Crystal record: Na3LiI4 (P-43m)

The formula and the starting structure were drawn at random, so another structure may well be more stable.

How was it computed?
PBEsol: plane-wave DFT (Quantum ESPRESSO), gave the structure
HSE06@PBE: hybrid DFT (GPAW), at the PBEsol geometry
PET-OMAD-S: machine-learned potential, relaxed for itself
r2SCAN: meta-GGA DFT (VASP), relaxed for itself

Computing times, on virtual CPUs of a shared server
Method | k-points | One run
PBEsol (Quantum ESPRESSO) | 4×4×4 | 2.1 min on 1 CPU
r2SCAN (VASP) | 4×4×4 | not given
HSE06@PBE (GPAW) | 2×2×2 | not given
PET-OMAD-S | n/a | under 1 s on 1 CPU
One run is the wall time to compute the 8-atom cell from scratch, at fixed geometry with those k-points, plus any analysis of its bands, orbitals and charges, which differs between methods.

Spin-orbit coupling is left out of the properties listed below, though the crystal holds I. The formation energy's elemental references include the I2 molecule.

Where are the atoms?
Cubic, P-43m (No. 215), with a = 6.876 Å
Li 1b (1/2, 1/2, 1/2)
Na 3d (0, 0, 1/2)
I 4e (0.268, 0.268, 0.268)

Na has 4 I at 3.05 Å; Li has 4 I at 2.77 Å.

What does the calculation predict?
Band gap (eV): PBEsol gives 3.79, HSE06@PBE gives 4.80, r2SCAN gives 4.50
Formation energy (eV/atom): PBEsol gives −1.337, PET-OMAD-S gives −1.302, r2SCAN gives −1.518
Volume per atom (Å³): PBEsol gives 40.64, PET-OMAD-S gives 40.60, r2SCAN gives 41.07
Mean static permittivity: PBEsol gives 4.5
Bulk modulus (GPa): PBEsol gives 12, PET-OMAD-S gives 11
Harmonic-mean electron mass (m_e): PBEsol gives 0.345, r2SCAN gives 0.362
Harmonic-mean hole mass (m_e): r2SCAN gives 1.37
Mean electronic permittivity: PBEsol gives 2.80

In PBEsol the gap is direct; the valence edge is mainly I p; the conduction edge is mainly Na s and I s.

What is known of its stability?
At 0 K, PBEsol finds no imaginary vibration at the zone centre, though PET-OMAD-S finds a vibration that is very soft or unstable.